Relaxed structures from a DFT study of Ni on Si's site at the 30° Shockley partial in Si (Fd-3m)

They can include metastable forms and reference structures, such as a clean host or a free molecule. Learned potentials proposed many of the starting structures, and made any amorphous part.

The defect in the dipole's cell (NiSi575, charge -2), relaxed in r2SCAN:
576
Lattice="20.5541 -18.8822 0.9265 19.5229 18.8822 -0.7957 0 0 15.3992" pbc="T T T"
Si 11.991 9.043 -0.326
Si 27.573 9.815 -0.255
Si 16.5 5.897 -0.154
Si 25.392 6.663 -0.164
Si 25.366 9.013 -0.179
Si 14.227 9.837 -0.211
Si 14.241 12.21 -0.197
Si 16.553 3.539 -0.085
Si 23.238 3.526 -0.062
Si 23.179 5.879 -0.12
Si 18.727 6.674 -0.123
Si 18.704 9.032 -0.142
Si 20.93 9.81 -0.134
Si 20.935 12.167 -0.109
Si 23.157 12.949 -0.131
Si 16.488 12.978 -0.126
Si 16.534 15.341 -0.056
Si 23.191 15.306 -0.067
Si 21.027 2.741 -0.042
Si 18.787 16.113 -0.025
Si 12.382 -0.411 0.142
Si 18.919 -0.396 0.084
Si 14.554 0.392 0.069
Si 21.126 0.386 0.067
Si 12.423 -2.779 0.268
Si 25.763 -2.751 0.253
Si 28.076 -6.675 0.396
Si 10.289 -6.039 0.44
Si 10.285 -3.73 0.439
Si 30.314 -3.466 0.402
Si 30.295 -5.841 0.485
Si 8.05 -6.734 0.56
Si 5.877 -2.775 0.672
Si 32.487 -2.504 0.659
Si 5.954 -0.393 0.85
Si 3.789 0.408 0.941
Si 39.545 -0.402 1.073
Si 37.354 0.395 1.112
Si 4.066 2.764 1.164
Si 6.334 3.532 1.243
Ni 32.855 -0.432 1.349
Si 6.38 5.897 1.318
Si 33.128 3.579 1.452
Si 33.132 5.918 1.489
Si 8.629 6.657 1.515
Si 28.715 6.698 1.622
Si 28.694 9.038 1.639
Si 10.876 9.867 1.568
Si 9.189 -0.625 1.719
Si 10.953 2.697 1.68
Si 30.965 2.715 1.699
Si 13.137 5.888 1.676
Si 26.516 5.883 1.748
Si 15.351 9.048 1.726
Si 13.176 3.523 1.76
Si 26.568 3.528 1.805
Si 19.846 5.884 1.811
Si 15.367 6.683 1.754
Si 22.065 6.663 1.804
Si 22.039 9.017 1.787
Si 17.586 9.824 1.777
Si 24.257 9.796 1.754
Si 24.254 12.146 1.775
Si 17.595 12.186 1.799
Si 19.83 12.961 1.824
Si 24.493 0.384 1.95
Si 17.684 2.748 1.863
Si 24.365 2.739 1.862
Si 19.903 3.528 1.871
Si 19.877 15.319 1.892
Si 22.107 16.108 1.881
Si 15.601 -0.399 2.043
Si 22.284 -0.4 1.981
Si 28.899 -0.37 1.996
Si 11.248 0.37 2.038
Si 17.806 0.394 2.006
Si 17.967 -16.118 2.101
Si 20.189 -15.32 2.083
Si 20.18 -3.535 2.114
Si 15.726 -2.754 2.13
Si 22.398 -2.754 2.119
Si 20.241 -12.963 2.155
Si 15.817 -12.169 2.21
Si 22.469 -12.179 2.169
Si 15.821 -9.82 2.234
Si 22.487 -9.82 2.198
Si 18.035 -9.03 2.195
Si 24.717 -9.041 2.242
Si 18.015 -6.676 2.181
Si 24.708 -6.679 2.221
Si 13.571 -5.909 2.246
Si 20.232 -5.891 2.17
Si 13.528 -3.555 2.194
Si 26.912 -3.529 2.217
Si 26.937 -5.891 2.295
Si 9.171 -2.886 2.33
Si 29.128 -2.707 2.272
Si 29.203 -9.841 2.396
Si 11.391 -9.074 2.356
Si 11.377 -6.735 2.375
Si 31.446 -6.628 2.44
Si 31.06 0.412 2.374
Si 6.944 -5.961 2.503
Si 6.962 -3.621 2.547
Si 33.672 -5.788 2.606
Si 33.674 -3.377 2.602
Si 7.259 0.365 2.698
Si 35.964 -2.71 2.781
Si 2.717 -0.405 2.86
Si 0.528 0.4 2.91
Si 36.174 -0.349 3
Si 33.989 0.505 3.016
Si 7.481 2.707 3.151
Si 34.218 2.819 3.361
Si 32.032 6.701 3.434
Si 9.751 3.439 3.535
Si 29.828 3.662 3.543
Si 9.756 5.832 3.473
Si 29.801 5.98 3.55
Si 11.991 9.048 3.519
Si 11.99 6.664 3.572
Si 27.588 9.8 3.591
Si 14.221 9.861 3.625
Si 14.224 12.245 3.621
Si 14.321 2.74 3.727
Si 27.676 2.748 3.731
Si 16.495 5.893 3.695
Si 23.189 5.879 3.727
Si 18.723 6.672 3.725
Si 25.403 6.666 3.679
Si 18.703 9.031 3.703
Si 25.372 9.017 3.668
Si 20.93 9.811 3.713
Si 20.941 12.169 3.736
Si 16.477 12.989 3.717
Si 23.166 12.95 3.715
Si 21.035 2.742 3.805
Si 16.547 3.533 3.766
Si 23.246 3.524 3.783
Si 23.213 15.309 3.776
Si 16.517 15.354 3.775
Si 18.769 16.119 3.825
Si 18.962 -0.394 3.921
Si 25.533 -0.4 3.928
Si 14.442 0.389 3.949
Si 21.168 0.388 3.903
Si 27.711 0.383 3.861
Si 21.277 -16.114 3.999
Si 23.519 -15.321 4.023
Si 19.057 -2.749 4.028
Si 12.23 -0.428 4.048
Si 16.898 -15.292 4.054
Si 23.578 -12.961 4.096
Si 16.927 -12.946 4.118
Si 19.142 -12.162 4.089
Si 19.149 -9.81 4.118
Si 21.371 -9.029 4.119
Si 21.352 -6.674 4.105
Si 16.902 -5.894 4.108
Si 23.576 -5.896 4.13
Si 16.85 -3.54 4.054
Si 23.529 -3.54 4.066
Si 12.416 -2.776 4.125
Si 25.749 -2.749 4.102
Si 25.819 -12.184 4.16
Si 25.846 -9.816 4.181
Si 14.712 -9.036 4.169
Si 14.693 -6.686 4.159
Si 28.097 -6.65 4.245
Si 12.509 -9.849 4.252
Si 28.086 -9.031 4.294
Si 10.246 -5.92 4.296
Si 30.333 -5.813 4.334
Si 10.227 -3.558 4.301
Si 30.351 -3.422 4.262
Si 8.048 -6.734 4.41
Si 5.918 -2.795 4.513
Si 32.631 -2.657 4.597
Si 6.135 -0.431 4.636
Si 3.928 0.391 4.743
Si 30.92 0.614 4.799
Si 39.463 -0.395 4.94
Si 33.012 -0.334 5.014
Si 37.26 0.408 4.983
Si 4.086 2.756 5.002
Si 6.349 3.521 5.076
Si 6.388 5.891 5.159
Si 33.134 3.636 5.294
Si 30.937 2.866 5.416
Si 33.136 5.963 5.352
Si 8.633 6.653 5.36
Si 10.876 9.859 5.419
Si 10.926 2.683 5.544
Si 13.128 5.878 5.527
Si 28.711 6.699 5.511
Si 28.694 9.039 5.51
Si 13.162 3.508 5.614
Si 26.558 3.536 5.649
Si 26.509 5.889 5.604
Si 15.359 6.681 5.597
Si 22.067 6.663 5.649
Si 22.039 9.016 5.634
Si 15.347 9.05 5.561
Si 17.584 9.822 5.62
Si 24.257 9.793 5.602
Si 24.25 12.142 5.628
Si 17.596 12.184 5.636
Si 28.978 -0.356 5.737
Si 17.689 2.749 5.708
Si 24.356 2.741 5.719
Si 19.906 3.529 5.717
Si 19.848 5.885 5.656
Si 19.832 12.96 5.665
Si 19.884 15.319 5.728
Si 22.117 16.108 5.718
Si 15.635 -0.399 5.847
Si 17.831 0.395 5.826
Si 24.448 0.387 5.845
Si 20.182 -15.318 5.94
Si 22.251 -0.4 5.864
Si 17.954 -16.112 5.962
Si 20.236 -12.96 6.007
Si 22.466 -12.173 6.022
Si 22.488 -9.813 6.048
Si 18.039 -9.024 6.048
Si 18.014 -6.672 6.037
Si 20.23 -5.889 6.024
Si 13.534 -3.559 6.043
Si 20.177 -3.534 5.967
Si 15.731 -2.754 5.971
Si 22.393 -2.754 5.972
Si 11.094 0.35 5.988
Si 15.827 -12.152 6.059
Si 15.824 -9.806 6.087
Si 24.721 -9.032 6.094
Si 24.716 -6.669 6.07
Si 13.576 -5.912 6.089
Si 26.95 -5.877 6.141
Si 26.922 -3.51 6.06
Si 29.157 -2.69 6.125
Si 29.205 -9.845 6.245
Si 11.391 -9.076 6.182
Si 11.379 -6.739 6.177
Si 31.444 -6.638 6.3
Si 9.146 -2.878 6.308
Si 6.938 -5.965 6.357
Si 6.945 -3.627 6.424
Si 33.686 -5.861 6.49
Si 33.714 -3.488 6.547
Si 2.77 -0.403 6.648
Si 7.099 0.393 6.648
Si 35.986 -2.747 6.656
Si 0.573 0.399 6.707
Si 36.157 -0.384 6.922
Si 9.147 -0.624 6.96
Si 7.452 2.724 7.02
Si 33.951 0.427 7.056
Si 34.164 2.786 7.194
Si 9.749 5.835 7.327
Si 32.03 6.722 7.298
Si 9.736 3.445 7.391
Si 29.862 3.547 7.413
Si 29.832 5.905 7.41
Si 11.986 6.659 7.422
Si 11.992 9.04 7.37
Si 27.574 9.813 7.441
Si 16.499 5.899 7.539
Si 25.391 6.664 7.532
Si 25.366 9.014 7.52
Si 14.231 9.828 7.481
Si 14.25 12.197 7.491
Si 14.335 2.74 7.572
Si 27.67 2.763 7.577
Si 16.554 3.54 7.611
Si 23.236 3.528 7.635
Si 23.179 5.881 7.579
Si 18.727 6.674 7.572
Si 18.703 9.032 7.551
Si 20.93 9.809 7.562
Si 20.934 12.167 7.585
Si 23.157 12.948 7.565
Si 16.496 12.964 7.568
Si 16.551 15.324 7.637
Si 23.191 15.305 7.628
Si 25.636 -0.394 7.75
Si 27.848 0.415 7.668
Si 21.025 2.742 7.657
Si 18.797 16.11 7.673
Si 21.291 -16.116 7.841
Si 12.383 -0.411 7.841
Si 18.916 -0.395 7.785
Si 14.555 0.392 7.768
Si 21.121 0.388 7.768
Si 16.865 -15.314 7.91
Si 23.531 -15.325 7.862
Si 23.583 -12.964 7.94
Si 19.132 -12.174 7.941
Si 16.84 -3.536 7.906
Si 23.534 -3.534 7.913
Si 19.048 -2.749 7.88
Si 16.91 -12.958 7.972
Si 25.825 -12.192 8.004
Si 19.146 -9.816 7.968
Si 25.847 -9.822 8.028
Si 14.707 -9.034 8.024
Si 21.37 -9.031 7.97
Si 14.682 -6.684 8.014
Si 21.355 -6.674 7.953
Si 16.892 -5.89 7.96
Si 23.581 -5.892 7.979
Si 12.424 -2.78 7.967
Si 25.761 -2.746 7.95
Si 12.492 -9.818 8.111
Si 28.085 -9.036 8.143
Si 28.09 -6.654 8.096
Si 10.29 -6.042 8.141
Si 10.286 -3.732 8.139
Si 30.329 -3.435 8.133
Si 30.325 -5.827 8.193
Si 8.05 -6.736 8.258
Si 5.877 -2.777 8.369
Si 32.603 -2.704 8.497
Si 5.956 -0.395 8.542
Si 3.793 0.408 8.63
Si 39.556 -0.405 8.761
Si 37.366 0.398 8.807
Si 4.067 2.763 8.862
Si 6.335 3.53 8.941
Si 32.839 -0.373 9
Si 6.379 5.895 9.017
Si 33.126 3.599 9.166
Si 33.135 5.938 9.2
Si 8.628 6.651 9.214
Si 28.707 6.713 9.332
Si 28.69 9.05 9.345
Si 10.877 9.848 9.27
Si 9.188 -0.626 9.416
Si 10.953 2.695 9.379
Si 30.917 2.863 9.383
Si 13.138 5.885 9.374
Si 15.369 6.676 9.45
Si 15.355 9.038 9.421
Si 13.177 3.521 9.459
Si 26.559 3.539 9.507
Si 19.845 5.886 9.509
Si 26.51 5.892 9.451
Si 22.065 6.664 9.504
Si 22.038 9.018 9.486
Si 17.589 9.816 9.474
Si 24.257 9.796 9.454
Si 24.252 12.146 9.474
Si 17.602 12.175 9.498
Si 19.834 12.955 9.521
Si 24.358 2.744 9.563
Si 17.683 2.751 9.562
Si 19.903 3.53 9.571
Si 19.883 15.313 9.592
Si 22.112 16.105 9.578
Si 15.6 -0.397 9.744
Si 22.276 -0.399 9.686
Si 28.844 -0.374 9.671
Si 11.248 0.368 9.737
Si 17.804 0.396 9.707
Si 24.482 0.389 9.656
Si 17.966 -16.116 9.803
Si 20.191 -15.321 9.782
Si 20.177 -3.534 9.813
Si 15.726 -2.752 9.83
Si 22.393 -2.753 9.816
Si 20.24 -12.964 9.855
Si 15.823 -12.162 9.916
Si 22.47 -12.179 9.869
Si 15.821 -9.813 9.937
Si 22.487 -9.819 9.897
Si 18.037 -9.028 9.896
Si 24.719 -9.039 9.942
Si 18.015 -6.675 9.882
Si 24.71 -6.676 9.92
Si 13.57 -5.907 9.948
Si 20.231 -5.89 9.87
Si 13.528 -3.553 9.895
Si 26.904 -3.524 9.915
Si 26.94 -5.888 9.996
Si 9.17 -2.886 10.029
Si 29.13 -2.705 9.997
Si 30.914 0.601 10.001
Si 29.202 -9.848 10.097
Si 11.391 -9.07 10.067
Si 11.376 -6.732 10.081
Si 31.45 -6.651 10.152
Si 6.944 -5.963 10.203
Si 6.961 -3.623 10.246
Si 33.699 -5.893 10.34
Si 33.738 -3.528 10.406
Si 7.257 0.363 10.395
Si 36.012 -2.771 10.501
Si 2.732 -0.408 10.55
Si 0.547 0.397 10.6
Si 36.299 -0.416 10.725
Si 7.48 2.705 10.849
Si 34.128 0.36 10.869
Si 34.204 2.744 11.041
Si 9.75 3.434 11.234
Si 9.755 5.826 11.173
Si 32.04 6.693 11.155
Si 11.992 9.034 11.223
Si 29.812 3.698 11.281
Si 29.796 6.008 11.266
Si 11.989 6.653 11.272
Si 14.23 9.821 11.335
Si 27.586 9.802 11.299
Si 14.321 2.741 11.427
Si 27.666 2.762 11.435
Si 16.495 5.893 11.396
Si 23.187 5.881 11.429
Si 18.723 6.672 11.426
Si 25.4 6.669 11.384
Si 18.703 9.03 11.406
Si 25.37 9.019 11.371
Si 20.93 9.81 11.414
Si 14.246 12.188 11.355
Si 20.941 12.168 11.438
Si 23.166 12.95 11.416
Si 16.49 12.958 11.425
Si 21.034 2.744 11.506
Si 16.546 3.533 11.467
Si 23.245 3.526 11.488
Si 16.537 15.315 11.508
Si 23.213 15.309 11.477
Si 18.782 16.106 11.53
Si 18.96 -0.393 11.624
Si 25.538 -0.398 11.627
Si 14.44 0.389 11.65
Si 21.166 0.39 11.608
Si 27.717 0.396 11.573
Si 21.279 -16.117 11.699
Si 23.52 -15.323 11.721
Si 19.057 -2.748 11.729
Si 12.228 -0.428 11.748
Si 16.885 -15.324 11.757
Si 16.916 -12.967 11.821
Si 23.577 -12.963 11.796
Si 19.135 -12.177 11.79
Si 19.144 -9.82 11.817
Si 21.367 -9.035 11.819
Si 21.349 -6.678 11.803
Si 16.902 -5.894 11.809
Si 23.573 -5.899 11.829
Si 16.849 -3.54 11.755
Si 23.521 -3.541 11.762
Si 12.415 -2.774 11.825
Si 25.739 -2.749 11.801
Si 25.818 -12.188 11.859
Si 25.844 -9.82 11.881
Si 14.713 -9.035 11.874
Si 14.693 -6.685 11.861
Si 28.092 -6.658 11.946
Si 12.513 -9.853 11.961
Si 28.083 -9.038 11.994
Si 10.244 -5.916 11.999
Si 30.33 -5.834 12.039
Si 10.225 -3.555 12.002
Si 30.346 -3.447 11.978
Si 8.046 -6.732 12.114
Si 5.918 -2.795 12.213
Si 32.633 -2.722 12.326
Si 6.135 -0.432 12.336
Si 3.927 0.389 12.444
Si 30.986 0.577 12.463
Si 39.517 -0.408 12.638
Si 37.335 0.391 12.695
Si 4.085 2.754 12.702
Si 33.054 -0.417 12.816
Si 6.347 3.518 12.775
Si 6.386 5.887 12.858
Si 33.162 3.553 13.019
Si 30.949 2.834 13.112
Si 33.15 5.904 13.055
Si 8.631 6.648 13.059
Si 10.873 9.849 13.119
Si 10.925 2.683 13.245
Si 13.128 5.876 13.23
Si 28.713 6.697 13.235
Si 28.694 9.038 13.219
Si 13.161 3.507 13.315
Si 26.51 5.889 13.308
Si 15.361 6.674 13.305
Si 15.35 9.039 13.278
Si 22.037 9.017 13.336
Si 17.586 9.816 13.328
Si 24.255 9.794 13.305
Si 24.249 12.144 13.33
Si 29.012 -0.367 13.422
Si 17.688 2.75 13.41
Si 24.36 2.741 13.423
Si 19.906 3.53 13.418
Si 26.562 3.536 13.364
Si 19.847 5.885 13.358
Si 22.066 6.664 13.351
Si 17.601 12.177 13.353
Si 19.835 12.957 13.371
Si 19.887 15.315 13.438
Si 22.119 16.108 13.421
Si 15.634 -0.399 13.548
Si 17.83 0.396 13.527
Si 20.182 -15.322 13.639
Si 22.261 -0.4 13.564
Si 24.463 0.386 13.553
Si 17.958 -16.124 13.666
Si 20.236 -12.965 13.708
Si 22.464 -12.176 13.721
Si 22.485 -9.817 13.748
Si 18.036 -9.031 13.748
Si 18.013 -6.677 13.736
Si 20.229 -5.892 13.723
Si 13.534 -3.558 13.743
Si 20.177 -3.536 13.666
Si 15.731 -2.754 13.671
Si 22.393 -2.755 13.672
Si 11.092 0.35 13.689
Si 15.826 -12.169 13.764
Si 15.822 -9.819 13.787
Si 24.717 -9.036 13.793
Si 24.712 -6.673 13.768
Si 13.575 -5.911 13.789
Si 26.943 -5.883 13.841
Si 26.907 -3.514 13.752
Si 29.137 -2.708 13.825
Si 29.201 -9.852 13.946
Si 11.39 -9.075 13.884
Si 11.379 -6.737 13.877
Si 31.439 -6.653 14.007
Si 9.144 -2.875 14.008
Si 6.936 -5.963 14.059
Si 6.943 -3.625 14.126
Si 33.684 -5.884 14.191
Si 33.687 -3.526 14.287
Si 35.971 -2.759 14.353
Si 2.777 -0.404 14.357
Si 0.582 0.395 14.422
Si 7.094 0.393 14.351
Si 36.196 -0.396 14.588
Si 9.144 -0.622 14.663
Si 7.45 2.725 14.72
Si 33.984 0.237 14.947
Si 34.171 2.651 14.926
Si 9.748 5.835 15.028
Si 32.036 6.702 14.987
Si 9.735 3.446 15.091
Si 29.899 3.486 15.146
Si 29.85 5.859 15.113
Si 11.985 6.661 15.124
Si 14.334 2.74 15.274
Si 27.689 2.748 15.279
Si 25.67 -0.398 15.45
Si 27.895 0.404 15.382
Si 21.289 -16.118 15.542
Si 16.841 -15.346 15.611
Si 23.528 -15.328 15.562
Si 23.579 -12.969 15.64
Si 19.125 -12.184 15.642
Si 16.841 -3.538 15.606
Si 23.536 -3.535 15.613
Si 19.049 -2.75 15.58
Si 16.905 -12.985 15.673
Si 25.82 -12.199 15.704
Si 19.144 -9.825 15.668
Si 25.839 -9.833 15.727
Si 14.707 -9.04 15.721
Si 21.367 -9.035 15.67
Si 14.682 -6.689 15.712
Si 21.355 -6.677 15.653
Si 16.892 -5.893 15.659
Si 23.581 -5.894 15.679
Si 12.495 -9.833 15.802
Si 28.073 -9.049 15.841
